Relaxed structures: Mg2NiGa3

The outermost plane of Mg on both faces of a (010) film of Mg2NiGa3 was replaced by Li, Cd or In. The film has 24 atoms in its cell. They relaxed, at the in-plane lattice that an earlier step gave it.

A (010) film of Mg2NiGa3, about 8 Å thick (on the ordered crystal's own axes), relaxed in PBEsol:
24
Lattice="8.27 0 0 0 5.4028 0 0 0 20.179" pbc="T T F"
Mg 0.605 0 6.429
Mg 3.53 0 6.429
Ga 6.202 1.299 6.857
Ni 2.067 2.701 6.899
Ga 6.202 4.104 6.857
Ga 4.24 2.701 7.821
Ga 8.165 2.701 7.821
Ga 2.067 1.292 8.795
Ga 2.067 4.111 8.795
Mg 4.676 0 9.373
Mg 7.729 0 9.373
Ni 6.202 2.701 9.353
Ni 2.067 0 10.825
Mg 0.541 2.701 10.806
Mg 3.594 2.701 10.806
Ga 6.202 1.41 11.384
Ga 6.202 3.993 11.384
Ga 0.105 0 12.358
Ga 4.03 0 12.358
Ni 6.202 0 13.28
Ga 2.067 1.403 13.322
Ga 2.067 4 13.322
Mg 4.74 2.701 13.75
Mg 7.665 2.701 13.75

A (010) film of Mg2NiGa3, about 8 Å thick (on the ordered crystal's own axes), relaxed in r2SCAN:
24
Lattice="8.27 0 0 0 5.4028 0 0 0 20.179" pbc="T T F"
Mg 0.599 0 6.425
Mg 3.536 0 6.425
Ga 6.202 1.287 6.915
Ni 2.067 2.701 6.879
Ga 6.202 4.115 6.915
Ga 4.235 2.701 7.796
Ga 8.17 2.701 7.796
Ga 2.067 1.292 8.779
Ga 2.067 4.111 8.779
Mg 4.672 0 9.392
Mg 7.733 0 9.392
Ni 6.202 2.701 9.363
Ni 2.067 0 10.816
Mg 0.537 2.701 10.787
Mg 3.598 2.701 10.787
Ga 6.202 1.41 11.399
Ga 6.202 3.993 11.399
Ga 0.1 0 12.383
Ga 4.035 0 12.383
Ni 6.202 0 13.3
Ga 2.067 1.414 13.264
Ga 2.067 3.989 13.264
Mg 4.734 2.701 13.754
Mg 7.671 2.701 13.754

A (010) film of Mg2NiGa3, about 8 Å thick (on the ordered crystal's own axes), with Li for the outermost Mg, relaxed in PBEsol:
24
Lattice="8.27 0 0 0 5.4028 0 0 0 20.3218" pbc="T T F"
Li 0.475 0 6.675
Li 3.66 0 6.675
Ni 2.067 2.701 7.032
Ga 6.202 1.266 7.191
Ga 6.202 4.137 7.191
Ga 4.24 2.701 7.864
Ga 8.165 2.701 7.864
Ga 2.067 1.252 8.779
Ga 2.067 4.151 8.779
Mg 4.67 0 9.528
Mg 7.735 0 9.528
Ni 6.202 2.701 9.523
Ni 2.067 0 10.799
Mg 0.535 2.701 10.794
Mg 3.6 2.701 10.794
Ga 6.202 1.45 11.543
Ga 6.202 3.953 11.543
Ga 0.105 0 12.458
Ga 4.03 0 12.458
Ga 2.067 1.436 13.131
Ga 2.067 3.967 13.131
Ni 6.202 0 13.29
Li 4.61 2.701 13.646
Li 7.795 2.701 13.646

A (010) film of Mg2NiGa3, about 8 Å thick (on the ordered crystal's own axes), with Li for the outermost Mg, relaxed in r2SCAN:
24
Lattice="8.27 0 0 0 5.4028 0 0 0 20.3218" pbc="T T F"
Li 0.44 0 6.655
Li 3.695 0 6.655
Ni 2.067 2.701 7.005
Ga 6.202 1.251 7.282
Ga 6.202 4.152 7.282
Ga 4.237 2.701 7.82
Ga 8.168 2.701 7.82
Ga 2.067 1.249 8.746
Ga 2.067 4.154 8.746
Mg 4.668 0 9.566
Mg 7.737 0 9.566
Ni 6.202 2.701 9.551
Ni 2.067 0 10.771
Mg 0.533 2.701 10.756
Mg 3.602 2.701 10.756
Ga 6.202 1.453 11.576
Ga 6.202 3.95 11.576
Ga 0.102 0 12.502
Ga 4.033 0 12.502
Ga 2.067 1.45 13.04
Ga 2.067 3.952 13.04
Ni 6.202 0 13.317
Li 4.575 2.701 13.667
Li 7.83 2.701 13.667

A (010) film of Mg2NiGa3, about 8 Å thick (on the ordered crystal's own axes), with Cd for the outermost Mg, relaxed in PBEsol:
24
Lattice="8.27 0 0 0 5.4028 0 0 0 20.3218" pbc="T T F"
Cd 0.663 0 6.484
Cd 3.472 0 6.484
Ga 6.202 1.322 6.746
Ga 6.202 4.08 6.746
Ni 2.067 2.701 7.034
Ga 4.256 2.701 7.93
Ga 8.149 2.701 7.93
Ga 2.067 1.323 8.948
Ga 2.067 4.08 8.948
Mg 4.679 0 9.348
Mg 7.726 0 9.348
Ni 6.202 2.701 9.395
Ni 2.067 0 10.926
Mg 0.544 2.701 10.974
Mg 3.591 2.701 10.974
Ga 6.202 1.379 11.374
Ga 6.202 4.024 11.374
Ga 0.121 0 12.392
Ga 4.014 0 12.392
Ni 6.202 0 13.288
Ga 2.067 1.379 13.576
Ga 2.067 4.024 13.576
Cd 4.798 2.701 13.838
Cd 7.607 2.701 13.838

A (010) film of Mg2NiGa3, about 8 Å thick (on the ordered crystal's own axes), with Cd for the outermost Mg, relaxed in r2SCAN:
24
Lattice="8.27 0 0 0 5.4028 0 0 0 20.3218" pbc="T T F"
Cd 0.661 0 6.411
Cd 3.474 0 6.411
Ga 6.202 1.318 6.803
Ga 6.202 4.084 6.803
Ni 2.067 2.701 7.013
Ga 4.248 2.701 7.933
Ga 8.157 2.701 7.933
Ga 2.067 1.323 8.933
Ga 2.067 4.08 8.933
Mg 4.677 0 9.356
Mg 7.728 0 9.356
Ni 6.202 2.701 9.408
Ni 2.067 0 10.914
Mg 0.542 2.701 10.965
Mg 3.593 2.701 10.965
Ga 6.202 1.379 11.389
Ga 6.202 4.024 11.389
Ga 0.113 0 12.389
Ga 4.022 0 12.389
Ni 6.202 0 13.309
Ga 2.067 1.383 13.519
Ga 2.067 4.02 13.519
Cd 4.796 2.701 13.911
Cd 7.609 2.701 13.911

A (010) film of Mg2NiGa3, about 8 Å thick (on the ordered crystal's own axes), with In for the outermost Mg, relaxed in PBEsol:
24
Lattice="8.27 0 0 0 5.4028 0 0 0 20.3218" pbc="T T F"
In 0.604 0 6.268
In 3.531 0 6.268
Ga 6.202 1.344 6.836
Ga 6.202 4.058 6.836
Ni 2.067 2.701 7.019
Ga 4.23 2.701 7.974
Ga 8.175 2.701 7.974
Ga 2.067 1.288 8.902
Ga 2.067 4.114 8.902
Mg 4.669 0 9.369
Mg 7.735 0 9.369
Ni 6.202 2.701 9.414
Ni 2.067 0 10.908
Mg 0.534 2.701 10.953
Mg 3.6 2.701 10.953
Ga 6.202 1.413 11.42
Ga 6.202 3.99 11.42
Ga 0.095 0 12.348
Ga 4.04 0 12.348
Ni 6.202 0 13.303
Ga 2.067 1.357 13.486
Ga 2.067 4.046 13.486
In 4.739 2.701 14.053
In 7.666 2.701 14.053

A (010) film of Mg2NiGa3, about 8 Å thick (on the ordered crystal's own axes), with In for the outermost Mg, relaxed in r2SCAN:
24
Lattice="8.27 0 0 0 5.4028 0 0 0 20.3218" pbc="T T F"
In 0.582 0 6.159
In 3.553 0 6.159
Ga 6.202 1.328 6.942
Ga 6.202 4.074 6.942
Ni 2.067 2.701 6.998
Ga 4.222 2.701 7.969
Ga 8.183 2.701 7.969
Ga 2.067 1.282 8.863
Ga 2.067 4.121 8.863
Mg 4.669 0 9.393
Mg 7.736 0 9.393
Ni 6.202 2.701 9.449
Ni 2.067 0 10.873
Mg 0.534 2.701 10.929
Mg 3.601 2.701 10.929
Ga 6.202 1.42 11.458
Ga 6.202 3.983 11.458
Ga 0.087 0 12.353
Ga 4.048 0 12.353
Ni 6.202 0 13.324
Ga 2.067 1.373 13.38
Ga 2.067 4.03 13.38
In 4.717 2.701 14.163
In 7.688 2.701 14.163
